Relaxed structures: I4/mmm In(001) on P63/mmc Pt2Si3(10-10)

13 cells of In(001) on 3 of Pt2Si3(10-10), with [2-30] along [1-210]; the film is strained by +0.7% and −1.8% in the plane and +1.6% along its normal. The learned potential PET-MAD placed the film on the substrate, for up to three pairs of terminations. DFT then relaxed up to 6 Å on each side of the interface, with the rest of the substrate held and the rest of the film rigid, and the same atoms of each slab alone.

The interface (In65Pt48Si72), relaxed in r2SCAN+rVV10:
185
Lattice="11.7078 0 0 0 12.003 0 0 0 38.4" pbc="T T F"
Si 3.901 9.014 7.22
Si 7.804 9.014 7.22
Si 11.706 9.014 7.22
Pt 1.949 7.651 7.938
Pt 5.852 7.651 7.938
Pt 9.755 7.651 7.938
Pt 1.949 10.373 7.93
Pt 5.851 10.373 7.93
Pt 9.754 10.373 7.93
Si 1.949 0.762 7.963
Si 5.851 0.762 7.963
Si 9.754 0.762 7.963
Si 1.952 5.258 7.961
Si 5.854 5.258 7.961
Si 9.757 5.258 7.961
Pt 0 1.645 9.043
Pt 3.902 1.645 9.043
Pt 7.805 1.645 9.043
Pt -0.001 4.373 9.039
Pt 3.902 4.373 9.039
Pt 7.804 4.373 9.039
Si 3.901 6.775 9.033
Si 7.804 6.775 9.033
Si 11.706 6.775 9.033
Si 3.901 11.246 9.03
Si 7.803 11.246 9.03
Si 11.706 11.246 9.03
Si 1.952 3.011 10.062
Si 5.855 3.011 10.062
Si 9.757 3.011 10.062
Si 1.954 9.002 10.185
Si 5.856 9.002 10.185
Si 9.759 9.002 10.185
Si -0.001 0.783 11.269
Si 3.902 0.783 11.269
Si 7.804 0.783 11.269
Si 0 5.221 11.268
Si 3.903 5.221 11.268
Si 7.805 5.221 11.268
Pt 0.001 7.649 11.276
Pt 3.904 7.649 11.276
Pt 7.807 7.649 11.276
Pt 0 10.358 11.267
Pt 3.902 10.358 11.267
Pt 7.805 10.358 11.267
Pt 1.951 1.644 12.382
Pt 5.854 1.644 12.382
Pt 9.757 1.644 12.382
Pt 1.951 4.357 12.382
Pt 5.854 4.357 12.382
Pt 9.757 4.357 12.382
Si 1.951 6.779 12.382
Si 5.854 6.779 12.382
Si 9.757 6.779 12.382
Si 1.951 11.226 12.382
Si 5.854 11.226 12.382
Si 9.757 11.226 12.382
Si 0 3.001 13.508
Si 3.903 3.001 13.508
Si 7.805 3.001 13.508
Si 0 9.002 13.508
Si 3.903 9.002 13.508
Si 7.805 9.002 13.508
Si 5.877 0.747 14.613
Si 1.97 0.756 14.618
Si 9.766 0.77 14.624
Si 1.939 5.226 14.629
Si 5.838 5.227 14.634
Si 9.742 5.241 14.621
Pt 1.948 7.642 14.64
Pt 5.839 7.644 14.633
Pt 9.742 7.653 14.64
Pt 1.959 10.345 14.641
Pt 5.879 10.348 14.668
Pt 9.765 10.357 14.652
Pt 3.933 1.636 15.704
Pt 0.025 1.653 15.709
Pt 7.809 1.654 15.731
Pt 7.805 4.362 15.738
Pt 11.683 4.356 15.749
Si 11.696 6.778 15.727
Pt 3.877 4.339 15.758
Si 3.896 6.769 15.756
Si 7.789 6.799 15.767
Si 0.012 11.233 15.764
Si 3.914 11.21 15.768
Si 7.824 11.229 15.785
Si 5.853 2.908 16.837
Si 1.945 3.024 16.867
Si 9.761 3.043 16.859
Si 1.952 9.03 16.934
Si 9.756 9.026 16.949
Si 5.865 9.095 16.975
Pt 0.017 7.696 17.911
Si 0.014 0.807 17.985
Si 3.908 0.756 17.97
Si 7.773 0.771 18.002
Si 3.88 5.267 18.009
Si 7.841 5.281 17.979
Si 11.691 5.297 17.981
Pt 3.977 7.651 17.967
Pt 7.811 7.665 18.009
Pt 3.851 10.368 18.019
Pt 7.803 10.388 18.029
Pt 11.694 10.409 17.999
Pt 5.883 4.322 18.898
Pt 1.985 1.712 19.026
Pt 9.738 1.705 18.988
Pt 5.808 1.626 19.081
Pt 1.909 4.433 19.072
Pt 9.774 4.424 19.087
Si 9.811 6.816 19.139
Si 1.932 6.851 19.123
Si 5.878 6.723 19.176
Si 5.813 11.241 19.2
Si 1.951 11.304 19.16
Si 9.756 11.282 19.158
Si 7.79 3.03 19.916
Si 3.91 3.124 19.944
Si 11.704 3.012 19.973
In 3.485 8.8 20.489
In 8.153 8.946 20.557
In 0.238 9.967 20.888
In 10.713 7.397 21.63
In 9.621 0.312 21.679
In 2.185 0.783 21.67
In 1.579 5.631 21.661
In 5.875 10.381 21.784
In 6.633 1.533 21.91
In 8.841 4.684 21.856
In 5.898 6.585 21.863
In 4.361 3.681 22.457
In 11.601 2.76 22.574
In 2.929 10.104 23.113
In 9.801 9.635 23.642
In 4.362 0.75 23.942
In 3.474 6.372 23.906
In 8.243 6.986 23.917
In 0.237 11.908 23.991
In 0.909 8.165 24.143
In 9.124 2.252 24.163
In 11.043 5.342 24.164
In 7.447 11.528 24.224
In 6.646 4.211 24.259
In 5.591 8.713 24.299
In 2.155 3.25 24.409
In 9.793 0.062 26.601
In 2.588 0.985 26.601
In 7.091 1.908 26.601
In 11.594 2.832 26.601
In 4.389 3.755 26.601
In 8.893 4.678 26.601
In 1.688 5.602 26.601
In 6.191 6.525 26.601
In 10.694 7.448 26.601
In 3.489 8.371 26.601
In 7.992 9.295 26.601
In 0.787 10.218 26.601
In 5.29 11.141 26.601
In 0.335 0.517 28.962
In 4.838 1.441 28.962
In 9.341 2.364 28.962
In 2.136 3.287 28.962
In 6.639 4.21 28.962
In 11.142 5.134 28.962
In 3.938 6.057 28.962
In 8.441 6.98 28.962
In 1.236 7.904 28.962
In 5.739 8.827 28.962
In 10.242 9.75 28.962
In 3.037 10.674 28.962
In 7.54 11.597 28.962
In 9.792 0.06 31.341
In 2.587 0.983 31.341
In 7.09 1.906 31.341
In 11.593 2.829 31.341
In 4.388 3.753 31.341
In 8.891 4.676 31.341
In 1.686 5.599 31.341
In 6.189 6.523 31.341
In 10.692 7.446 31.341
In 3.487 8.369 31.341
In 7.99 9.293 31.341
In 0.786 10.216 31.341
In 5.289 11.139 31.341

The strained slab of I4/mmm In(001) alone (In65), relaxed in r2SCAN+rVV10:
65
Lattice="11.7078 0 0 0 12.003 0 0 0 23.04" pbc="T T F"
In 9.714 -0.001 6.657
In 2.51 0.923 6.657
In 7.013 1.846 6.657
In 11.516 2.769 6.657
In 4.311 3.692 6.657
In 8.814 4.616 6.657
In 1.609 5.539 6.657
In 6.112 6.462 6.657
In 10.615 7.386 6.657
In 3.41 8.309 6.657
In 7.913 9.232 6.657
In 0.708 10.156 6.657
In 5.211 11.079 6.657
In 0.258 0.461 9.042
In 4.761 1.385 9.042
In 9.264 2.308 9.042
In 2.06 3.231 9.042
In 6.563 4.155 9.042
In 11.066 5.078 9.042
In 3.861 6.001 9.042
In 8.364 6.925 9.042
In 1.159 7.848 9.042
In 5.662 8.771 9.042
In 10.165 9.694 9.042
In 2.96 10.618 9.042
In 7.463 11.541 9.042
In 2.511 0.92 11.52
In 7.014 1.843 11.52
In 11.517 2.766 11.52
In 4.312 3.689 11.52
In 8.815 4.613 11.52
In 1.611 5.536 11.52
In 6.114 6.459 11.52
In 10.617 7.383 11.52
In 3.412 8.306 11.52
In 7.915 9.229 11.52
In 0.71 10.153 11.52
In 5.213 11.076 11.52
In 9.716 11.999 11.52
In 0.258 0.452 13.88
In 4.761 1.375 13.88
In 9.264 2.298 13.88
In 2.059 3.222 13.88
In 6.562 4.145 13.88
In 11.065 5.068 13.88
In 3.86 5.992 13.88
In 8.363 6.915 13.88
In 1.159 7.838 13.88
In 5.662 8.761 13.88
In 10.165 9.685 13.88
In 2.96 10.608 13.88
In 7.463 11.531 13.88
In 2.51 0.917 16.26
In 7.013 1.841 16.26
In 11.516 2.764 16.26
In 4.311 3.687 16.26
In 8.814 4.611 16.26
In 1.609 5.534 16.26
In 6.112 6.457 16.26
In 10.615 7.38 16.26
In 3.41 8.304 16.26
In 7.913 9.227 16.26
In 0.708 10.15 16.26
In 5.211 11.074 16.26
In 9.714 11.997 16.26
